Relaxed point defects in Zr4CN3 (R-3m)

Each is one defect in a periodic cell, named by the atoms that it adds and removes. Nearby atoms may have rearranged, and its site needn't be the most stable one. Unless it was free, the lattice is the bulk crystal's, which may come from another functional.

One interstitial H atom (C7HN21Zr28), relaxed in r2SCAN with the lattice free:
57
Lattice="8.1647 2.8237 -0.0066 9.7885 11.3211 -0.0111 -16.3212 -18.8729 10.7016" pbc="T T T"
H 9.061 9.01 0.34
Zr 1.626 -0.953 1.313
Zr 3.263 1.873 1.32
Zr 4.891 4.727 1.308
Zr 8.162 4.709 1.312
Zr 14.675 10.362 1.321
Zr 6.495 1.953 1.359
Zr 9.834 7.475 1.356
N -0.004 -1.893 2.724
N 3.262 -1.894 2.72
N 1.626 0.932 2.717
N 4.895 0.937 2.718
N 3.258 3.767 2.717
N 6.52 3.77 2.714
N 8.158 6.595 2.716
Zr -3.261 -5.673 4.022
Zr -1.631 -2.83 4.029
Zr 1.632 -2.831 4.027
Zr 0.002 -0.007 4.03
Zr 3.262 -0.003 4.018
Zr 4.877 2.825 4.023
Zr 9.788 5.643 4.022
N -4.893 -6.602 5.346
N -1.638 -6.61 5.346
N -3.267 -3.785 5.338
N -0.001 -3.779 5.336
N 1.633 -0.953 5.338
N 3.262 1.881 5.338
N 6.528 1.881 5.328
Zr 1.629 -4.718 6.643
Zr 4.902 0.929 6.638
Zr -8.162 -10.383 6.652
Zr -3.267 -7.566 6.661
Zr -1.627 -4.723 6.657
Zr -0.003 -1.891 6.657
Zr 3.266 -1.89 6.652
N -9.787 -11.32 7.971
N -6.523 -11.33 7.958
N -4.896 -8.496 7.955
N -3.268 -5.665 7.954
N 0.001 -5.668 7.953
N -1.638 -2.836 7.956
N 1.635 -2.84 7.955
Zr -6.481 -9.414 9.284
Zr -13.053 -15.097 9.373
Zr -8.155 -12.29 9.357
Zr -3.254 -9.445 9.361
Zr -4.896 -6.605 9.366
Zr -1.645 -6.599 9.351
Zr 0.001 -3.778 9.357
C -11.428 -16.043 10.694
C -9.788 -13.21 10.694
C -6.523 -13.224 10.689
C -8.202 -10.405 10.677
C -4.9 -10.39 10.68
C -3.262 -7.558 10.684
C 1.625 -4.729 10.674

One interstitial He atom (C8HeN24Zr32), relaxed in r2SCAN with the lattice free:
65
Lattice="-13.094 0 0 19.6409 5.671 0.0026 -39.2819 -9.4566 -10.6952" pbc="T T T"
C -29.458 -3.788 -10.691
C -26.19 -3.788 -10.691
Zr -42.563 -7.565 -9.36
Zr -39.273 -7.565 -9.36
Zr -36.007 -7.564 -9.372
Zr -32.735 -7.564 -9.372
Zr -34.371 -4.731 -9.369
Zr -31.099 -4.729 -9.37
Zr -27.824 -4.731 -9.368
Zr -24.549 -4.729 -9.37
N -36.009 -5.681 -7.969
N -32.733 -5.681 -7.969
N -29.456 -5.67 -7.981
N -26.192 -5.67 -7.981
N -27.824 -2.849 -7.976
N -24.553 -2.845 -7.983
N -21.277 -2.845 -7.971
N -18.001 -2.845 -7.983
Zr -29.469 -3.779 -6.66
Zr -26.179 -3.779 -6.66
Zr -22.912 -3.783 -6.676
Zr -19.643 -3.783 -6.676
Zr -18.024 -0.959 -6.659
Zr -11.436 -0.959 -6.659
Zr -14.73 -0.949 -6.683
Zr -8.183 -0.946 -6.657
N -31.103 -4.72 -5.359
N -27.824 -4.71 -5.366
N -24.545 -4.72 -5.359
N -21.277 -4.73 -5.429
N -22.918 -1.911 -5.363
N -19.636 -1.911 -5.363
N -16.346 -1.897 -5.358
N -13.114 -1.897 -5.358
Zr -21.277 -2.725 -4.078
Zr -12.998 -0.058 -4.074
Zr -3.368 -0.058 -4.074
Zr -9.808 -0.008 -4.056
Zr -6.558 -0.008 -4.056
Zr -24.551 -2.837 -4.037
Zr -18.004 -2.837 -4.037
Zr -14.73 -2.846 -4.027
He -1.636 0.944 -3.339
N -14.73 -1.034 -2.714
N -18.006 -0.944 -2.719
N -11.454 -0.944 -2.719
N -8.183 -0.944 -2.707
N -6.548 1.888 -2.727
N -3.346 1.931 -2.705
N 0.074 1.931 -2.705
N 3.276 1.888 -2.727
Zr -8.183 0.929 -1.33
Zr -4.911 0.949 -1.325
Zr 1.639 0.949 -1.325
Zr 0.017 3.777 -1.328
Zr 3.287 3.772 -1.319
Zr 6.535 3.772 -1.319
Zr 9.805 3.777 -1.328
Zr -1.636 0.941 -1.246
C -3.271 0.003 -0.002
C -0.001 0.003 -0.002
C -1.636 2.834 0.001
C 1.637 2.833 0.001
C 4.911 2.828 0.002
C 8.185 2.833 0.001

One interstitial F atom (C8FN24Zr32), relaxed in r2SCAN with the lattice free:
65
Lattice="-13.1226 0 0 19.684 5.6852 0.0028 -39.3679 -9.4807 -10.7261" pbc="T T T"
C -34.453 -6.635 -10.717
C -32.822 -3.808 -10.719
C -29.532 -3.807 -10.72
C -26.252 -3.807 -10.72
C -22.962 -3.808 -10.719
Zr -34.453 -4.753 -9.48
Zr -42.635 -7.583 -9.398
Zr -39.394 -7.583 -9.398
Zr -36.111 -7.589 -9.393
Zr -32.795 -7.589 -9.393
Zr -31.174 -4.764 -9.399
Zr -24.61 -4.764 -9.399
Zr -27.892 -4.725 -9.389
N -36.316 -5.828 -8.067
N -32.591 -5.828 -8.067
N -29.518 -5.685 -7.984
N -26.266 -5.685 -7.984
N -24.596 -2.866 -7.964
N -18.065 -2.866 -7.964
N -14.769 -2.853 -7.979
N -21.331 -2.601 -8.047
F -21.331 -4.761 -7.344
Zr -29.532 -3.802 -6.652
Zr -26.252 -3.802 -6.652
Zr -14.769 -1.077 -6.65
Zr -18.061 -0.941 -6.662
Zr -11.478 -0.941 -6.662
Zr -8.208 -0.947 -6.667
Zr -23.049 -3.749 -6.639
Zr -19.612 -3.749 -6.639
N -22.967 -1.917 -5.355
N -19.695 -1.917 -5.355
N -16.387 -1.892 -5.341
N -13.151 -1.892 -5.341
N -11.502 0.946 -5.347
N -8.208 0.938 -5.335
N -4.913 0.946 -5.347
N -1.647 0.949 -5.07
Zr -24.622 -2.857 -4.03
Zr -18.04 -2.857 -4.03
Zr -14.769 -2.855 -4.017
Zr -21.331 -2.831 -4.007
Zr -13.125 -0.009 -4.017
Zr -9.85 -0.003 -4.031
Zr -6.566 -0.003 -4.031
Zr -3.291 -0.009 -4.017
N -14.769 -0.958 -2.727
N -18.047 -0.949 -2.709
N -11.491 -0.949 -2.709
N -8.208 -0.95 -2.705
N -6.571 1.886 -2.712
N -3.293 1.891 -2.708
N -0.001 1.891 -2.708
N 3.278 1.886 -2.712
Zr -8.208 0.938 -1.339
Zr -4.934 0.94 -1.32
Zr -1.647 0.947 -1.327
Zr 1.641 0.94 -1.32
Zr -0.006 3.785 -1.321
Zr 3.267 3.777 -1.327
Zr 6.562 3.777 -1.327
Zr 9.835 3.785 -1.321
C 1.622 2.834 -0.003
C 8.207 2.834 -0.003
C -1.647 2.853 0

One interstitial Zn atom (C8N24ZnZr32), relaxed in r2SCAN with the lattice free:
65
Lattice="-13.1686 0 0 19.753 5.7021 0.0064 -39.5059 -9.5155 -10.7301" pbc="T T T"
C -39.503 -9.49 -10.718
Zn -32.919 -5.704 -10.106
Zr -42.828 -7.574 -9.404
Zr -39.503 -7.612 -9.406
Zr -36.178 -7.574 -9.404
Zr -27.941 -4.815 -9.392
Zr -24.729 -4.815 -9.392
Zr -46.088 -7.936 -9.27
Zr -30.994 -4.584 -9.267
Zr -21.675 -4.584 -9.267
N -36.241 -5.705 -7.97
N -32.919 -5.707 -7.993
N -29.597 -5.705 -7.97
N -26.335 -5.749 -7.973
N -27.99 -2.877 -7.978
N -24.68 -2.877 -7.978
N -21.411 -2.829 -7.963
N -18.09 -2.829 -7.963
Zr -26.335 -3.824 -6.661
Zr -19.75 -3.833 -6.657
Zr -18.099 -0.979 -6.687
Zr -8.233 -0.979 -6.687
Zr -14.799 -0.949 -6.662
Zr -11.533 -0.949 -6.662
Zr -29.562 -3.776 -6.642
Zr -23.107 -3.776 -6.642
N -31.253 -4.739 -5.39
N -21.416 -4.739 -5.39
N -19.75 -1.899 -5.353
N -16.488 -1.885 -5.361
N -13.166 -1.912 -5.396
N -9.845 -1.885 -5.361
N -8.222 0.901 -5.344
N -4.942 0.901 -5.344
Zr -24.652 -2.858 -4.111
Zr -14.848 -2.858 -4.111
Zr -13.166 0.01 -4.091
Zr -21.385 -2.868 -4.041
Zr -18.116 -2.868 -4.041
Zr -9.905 -0.014 -4.037
Zr -6.582 0.014 -4.03
Zr -3.259 -0.014 -4.037
N -14.848 -0.938 -2.762
N -11.484 -0.938 -2.762
N -6.582 1.87 -2.791
N -18.109 -0.953 -2.747
N -8.223 -0.953 -2.747
N -3.309 1.902 -2.73
N 0.003 1.879 -2.728
N 3.315 1.902 -2.73
Zr 6.587 3.79 -1.756
Zr -8.236 0.934 -1.33
Zr -4.928 0.934 -1.33
Zr -1.642 0.968 -1.33
Zr 1.647 0.968 -1.33
Zr 0.003 3.787 -1.338
Zr 3.278 3.8 -1.331
Zr 9.896 3.8 -1.331
C -9.826 0.025 -0.012
C -3.338 0.025 -0.012
C -1.655 2.834 -0.003
C 1.66 2.834 -0.003
C 4.938 2.852 -0.011
C 8.236 2.852 -0.011
C 13.171 5.663 -0.032

One interstitial S atom (C8N24SZr32), relaxed in r2SCAN with the lattice free:
65
Lattice="-13.1758 0 0 19.7637 5.7098 0.0052 -39.5275 -9.5262 -10.7726" pbc="T T T"
C -41.172 -6.606 -10.761
C -37.909 -6.634 -10.762
C -31.259 -6.634 -10.762
C -34.584 -6.633 -10.602
Zr -42.823 -7.571 -9.452
Zr -39.521 -7.571 -9.452
Zr -27.996 -4.733 -9.462
Zr -36.259 -7.593 -9.404
Zr -32.909 -7.593 -9.404
Zr -34.584 -4.683 -9.398
Zr -31.262 -4.71 -9.443
Zr -24.731 -4.71 -9.443
N -36.23 -5.673 -8.064
N -32.938 -5.673 -8.064
N -29.634 -5.676 -8.053
N -26.359 -5.676 -8.053
N -24.693 -2.817 -8.061
N -18.124 -2.817 -8.061
N -14.821 -2.812 -8.053
N -21.408 -2.811 -8.043
Zr -29.65 -3.767 -6.747
Zr -26.343 -3.767 -6.747
Zr -23.066 -3.769 -6.745
Zr -19.751 -3.769 -6.745
Zr -18.102 -0.913 -6.744
Zr -14.821 -0.901 -6.716
Zr -11.539 -0.913 -6.744
Zr -8.233 -0.906 -6.75
N -27.996 -4.779 -5.456
N -31.218 -4.684 -5.463
N -24.775 -4.684 -5.463
N -21.408 -4.691 -5.451
N -19.778 -1.869 -5.44
N -16.464 -1.874 -5.432
N -13.177 -1.874 -5.432
N -9.864 -1.869 -5.44
Zr -14.821 -2.969 -4.192
Zr -13.051 0.131 -4.239
Zr -3.414 0.131 -4.239
Zr -24.703 -2.797 -4.113
Zr -21.408 -2.85 -4.098
Zr -18.114 -2.797 -4.113
Zr -9.888 0.023 -4.109
Zr -6.577 0.023 -4.109
N -6.495 1.872 -2.884
N 3.205 1.872 -2.884
N -11.52 -0.916 -2.766
N -8.233 -0.91 -2.782
N -4.945 -0.916 -2.766
S -14.821 -0.836 -2.84
N -3.296 1.965 -2.779
N 0.007 1.965 -2.779
Zr -8.233 0.875 -1.357
Zr -4.942 1.006 -1.379
Zr 1.653 1.006 -1.379
Zr -0.016 3.837 -1.361
Zr 9.902 3.837 -1.361
Zr -1.645 1.106 -1.269
Zr 3.126 3.869 -1.289
Zr 6.76 3.869 -1.289
N 4.943 2.909 -1.212
C -9.882 0.041 -0.021
C -6.583 0.041 -0.021
C -3.301 0.051 -0.009
C 0.012 0.051 -0.009

One interstitial O atom (C8N24OZr32), relaxed in r2SCAN with the lattice free:
65
Lattice="-13.1239 0 0 19.6858 5.6878 0.0036 -39.3717 -9.4864 -10.7232" pbc="T T T"
C -41.031 -6.638 -10.714
C -37.734 -6.638 -10.714
Zr -42.671 -7.586 -9.418
Zr -39.382 -7.573 -9.404
Zr -36.093 -7.586 -9.418
Zr -32.82 -7.585 -9.416
Zr -34.474 -4.75 -9.411
Zr -31.166 -4.75 -9.411
Zr -27.886 -4.731 -9.412
Zr -24.631 -4.731 -9.412
N -36.122 -5.686 -8.015
N -32.82 -5.667 -8.012
N -29.519 -5.686 -8.015
N -26.258 -5.675 -8.01
N -24.609 -2.857 -8.017
N -21.323 -2.857 -8.003
N -18.07 -2.857 -8.003
N -14.784 -2.857 -8.017
Zr -19.696 -3.795 -6.766
Zr -29.534 -3.782 -6.714
Zr -26.258 -3.773 -6.7
Zr -22.983 -3.782 -6.714
Zr -14.76 -0.967 -6.699
Zr -11.509 -0.967 -6.699
Zr -18.053 -0.938 -6.705
Zr -8.216 -0.938 -6.705
N -19.696 -1.607 -5.454
N -11.223 0.8 -5.471
N -1.922 0.8 -5.471
N -27.883 -4.735 -5.383
N -24.634 -4.735 -5.383
N -22.951 -1.906 -5.362
N -16.442 -1.906 -5.362
N -13.135 -1.877 -5.352
O -19.696 -3.814 -4.754
Zr -24.619 -2.833 -4.072
Zr -14.774 -2.833 -4.072
Zr -21.34 -2.842 -4.035
Zr -18.053 -2.842 -4.035
Zr -13.135 -0.032 -4.033
Zr -9.827 -0.002 -4.038
Zr -6.573 0.024 -4.026
Zr -3.318 -0.002 -4.038
N -18.055 -0.962 -2.764
N -8.215 -0.962 -2.764
N -14.751 -0.933 -2.753
N -11.518 -0.933 -2.753
N -3.281 1.916 -2.754
N 3.26 1.916 -2.754
N -6.573 1.905 -2.739
N -0.011 1.896 -2.457
Zr -8.21 0.962 -1.327
Zr -4.935 0.962 -1.327
Zr -1.641 0.952 -1.325
Zr 1.62 0.952 -1.325
Zr -0.011 3.79 -1.328
Zr 3.264 3.791 -1.327
Zr 6.551 3.789 -1.326
Zr 9.839 3.791 -1.327
C -9.854 0.003 -0.009
C -6.573 0.015 -0.007
C -3.291 0.003 -0.009
C -0.011 -0.001 0
C 4.909 2.849 -0.022
C 8.194 2.849 -0.022

One interstitial Cl atom (C8ClN24Zr32), relaxed in r2SCAN with the lattice free:
65
Lattice="-13.1829 0 0 19.7744 5.7105 0.0054 -39.5488 -9.5276 -10.7949" pbc="T T T"
C -37.894 -6.658 -10.755
C -34.596 -6.658 -10.755
C -41.186 -6.679 -10.717
C -31.304 -6.679 -10.717
C -32.901 -3.837 -10.697
C -29.654 -3.757 -10.68
C -26.406 -3.837 -10.697
C -23.062 -3.823 -10.731
Zr -42.836 -7.619 -9.434
Zr -39.521 -7.61 -9.405
Zr -36.245 -7.616 -9.427
Zr -32.969 -7.61 -9.405
Zr -34.59 -4.791 -9.401
Zr -24.717 -4.791 -9.401
Zr -31.303 -4.749 -9.388
Zr -28.004 -4.749 -9.388
N -36.245 -5.698 -7.998
N -32.926 -5.72 -8.012
N -29.654 -5.709 -7.987
N -26.381 -5.72 -8.012
N -24.713 -2.864 -8.009
N -21.411 -2.864 -8.009
N -18.114 -2.869 -7.999
N -14.827 -2.869 -7.999
Zr -29.654 -3.785 -6.674
Zr -26.36 -3.816 -6.719
Zr -23.062 -3.801 -6.733
Zr -19.764 -3.816 -6.719
Zr -18.127 -0.971 -6.711
Zr -14.814 -0.971 -6.711
Zr -11.522 -0.951 -6.698
Zr -8.237 -0.951 -6.698
N -5.232 0.785 -5.466
N -1.343 0.785 -5.466
N -19.758 -1.911 -5.377
N -16.471 -1.921 -5.372
N -13.183 -1.911 -5.377
N -9.879 -1.596 -5.442
N -11.506 0.959 -5.363
N -8.252 0.959 -5.363
N -23.062 -3.849 -4.738
Zr -24.763 -2.824 -4.152
Zr -21.361 -2.824 -4.152
Zr -3.288 -0.111 -4.132
Zr -18.127 -2.859 -4.035
Zr -14.814 -2.859 -4.035
Zr -13.143 0.016 -3.993
Zr -9.879 0.002 -3.986
Zr -6.615 0.016 -3.993
N -11.513 -0.97 -2.72
N -8.246 -0.97 -2.72
N -14.84 -0.935 -2.719
N -4.918 -0.935 -2.719
N -6.566 1.909 -2.704
N -0.009 1.909 -2.704
N 3.304 1.921 -2.706
Cl -3.288 1.914 -2.384
Zr -8.255 0.991 -1.271
Zr 1.68 0.991 -1.271
Zr -0.025 3.766 -1.285
Zr 3.304 3.833 -1.275
Zr 6.633 3.766 -1.285
Zr -5.112 0.842 -1.161
Zr -1.464 0.842 -1.161
Zr 9.895 4.015 -1.155

One interstitial B atom (BC8N24Zr32), relaxed in r2SCAN with the lattice free:
65
Lattice="-13.0972 0.0499 0.0297 19.6242 5.6213 -0.0526 -39.2315 -9.3287 -10.6539" pbc="T T T"
C -37.587 -6.49 -10.65
C -34.321 -6.49 -10.652
C -22.861 -3.701 -10.656
C -19.584 -3.703 -10.69
C -49.044 -9.265 -10.621
C -40.857 -6.469 -10.631
C -31.054 -6.498 -10.637
C -26.154 -3.686 -10.642
Zr -42.486 -7.41 -9.308
Zr -39.225 -7.415 -9.318
Zr -35.946 -7.438 -9.323
Zr -32.68 -7.434 -9.316
Zr -24.503 -4.651 -9.338
Zr -34.316 -4.582 -9.34
Zr -31.043 -4.604 -9.339
Zr -27.793 -4.627 -9.338
N -17.968 -2.758 -7.986
N -14.677 -2.78 -7.987
N -21.229 -2.743 -7.953
N -29.398 -5.573 -7.932
N -26.129 -5.581 -7.945
N -35.955 -5.536 -7.944
N -32.681 -5.544 -7.936
N -24.502 -2.721 -7.944
Zr -26.159 -3.676 -6.662
Zr -19.579 -3.726 -6.66
Zr -17.953 -0.886 -6.675
Zr -14.701 -0.872 -6.701
Zr -11.404 -0.852 -6.7
Zr -8.12 -0.882 -6.664
Zr -29.424 -3.658 -6.645
Zr -22.86 -3.686 -6.648
N -24.513 -4.633 -5.582
N -21.201 -4.644 -5.371
N -16.307 -1.846 -5.363
N -13.056 -1.799 -5.38
N -9.776 -1.81 -5.392
N -11.415 0.999 -5.35
N -19.579 -1.754 -5.327
N -8.102 0.985 -5.343
Zr -3.143 -0.055 -4.115
Zr -17.97 -2.784 -4.021
Zr -14.71 -2.802 -4.018
Zr -21.206 -2.713 -3.994
Zr -24.535 -2.585 -4.046
Zr -13.081 0.096 -4.03
Zr -9.748 0.059 -4.031
Zr -6.295 0.159 -3.932
N -4.51 1.21 -3.224
N -14.688 -0.91 -2.712
N -8.104 -0.855 -2.742
N -11.442 -0.842 -2.72
B -3.309 1.897 -2.747
N 0.04 1.902 -2.74
N 3.293 1.896 -2.746
N -6.746 2.049 -2.656
N -17.993 -1.113 -2.627
Zr 1.653 0.942 -1.33
Zr -8.17 0.983 -1.294
Zr -1.603 0.952 -1.313
Zr -0.009 3.788 -1.325
Zr 3.258 3.792 -1.33
Zr 6.539 3.774 -1.35
Zr 9.824 3.791 -1.332
Zr -4.918 0.962 -1.181

One interstitial Fe atom (C8FeN24Zr32), relaxed in r2SCAN with the lattice free:
65
Lattice="-13.0927 0 0 19.6391 5.6811 0.0052 -39.2782 -9.4783 -10.8136" pbc="T T T"
Fe -42.542 -7.613 -10.806
Zr -39.278 -7.582 -9.521
Zr -35.995 -7.56 -9.484
Zr -32.713 -7.582 -9.521
Zr -34.357 -4.739 -9.521
Zr -31.075 -4.741 -9.517
Zr -27.823 -4.741 -9.517
Zr -24.54 -4.739 -9.521
Zr -42.542 -7.564 -8.746
N -35.995 -5.68 -8.096
N -32.724 -5.686 -8.075
N -26.174 -5.686 -8.075
N -17.998 -2.844 -8.077
N -14.714 -2.844 -8.077
N -29.449 -5.573 -7.977
N -24.623 -2.892 -7.972
N -21.182 -2.892 -7.972
Zr -29.449 -3.789 -6.757
Zr -17.987 -0.941 -6.757
Zr -14.725 -0.941 -6.757
Zr -22.902 -3.898 -6.665
Zr -26.175 -3.781 -6.749
Zr -19.63 -3.781 -6.749
Zr -11.511 -0.903 -6.629
Zr -8.108 -0.903 -6.629
N -31.064 -4.686 -5.394
N -27.834 -4.686 -5.394
N -22.902 -1.902 -5.387
N -19.594 -1.93 -5.411
N -16.356 -1.897 -5.427
N -13.118 -1.93 -5.411
N -4.935 0.94 -5.394
N -1.592 0.94 -5.394
Zr -24.531 -2.839 -4.098
Zr -21.273 -2.839 -4.098
Zr -17.993 -2.833 -4.082
Zr -14.719 -2.833 -4.082
Zr -13.064 -0.021 -4.128
Zr -9.81 0.008 -4.09
Zr -6.556 -0.021 -4.128
Zr -3.263 0.017 -4.126
N -3.263 1.89 -2.851
N -17.998 -0.967 -2.806
N -14.714 -0.967 -2.806
N -11.456 -0.928 -2.787
N -8.163 -0.928 -2.787
N -6.559 1.9 -2.795
N 0.032 1.9 -2.795
N 3.283 1.909 -2.777
Zr -4.998 0.886 -1.482
Zr -1.529 0.886 -1.482
Zr 9.829 3.88 -1.471
Zr -8.196 0.966 -1.356
Zr 1.669 0.966 -1.356
Zr -0.015 3.778 -1.346
Zr 3.283 3.79 -1.346
Zr 6.582 3.778 -1.346
C -3.263 -0.034 -0.124
C -1.618 2.844 -0.099
C 8.184 2.844 -0.099
C -13.074 0.003 -0.026
C -9.81 0.001 -0.016
C -6.546 0.003 -0.026
C 1.638 2.848 -0.013
C 4.928 2.848 -0.013
